Relaxed structures from a DFT study of gaseous ZnMe(O2CH); name: (formato)(methyl)zinc

They can include metastable forms and fragments. An ion may have rearranged or come apart. Learned potentials proposed many of the starting structures.

The cation of ZnMe(O2CH) (2 C, 4 H, 2 O and 1 Zn atoms, charge +1, doublet), relaxed in ωB97X-D3(BJ):
9
pbc="F F F"
Zn 0.04 0.007 -0.037
C 0.483 -0.944 1.887
H 1.548 -0.709 1.911
H 0.181 -1.952 1.601
H -0.198 -0.353 2.499
O 0.632 0.509 -1.848
C -0.525 1.008 -2.005
O -1.367 0.946 -1.058
H -0.793 1.489 -2.951

The anion of ZnMe(O2CH) (2 C, 4 H, 2 O and 1 Zn atoms, charge -1, doublet), relaxed in ωB97X-D3(BJ):
9
pbc="F F F"
Zn 0.323 -1.082 -0.441
C 0.384 -0.754 1.565
H 1.407 -0.844 1.948
H -0.244 -1.472 2.104
H 0.02 0.258 1.781
O 0.755 0.842 -1.555
C -0.477 0.983 -1.744
O -1.357 0.177 -1.364
H -0.812 1.89 -2.294
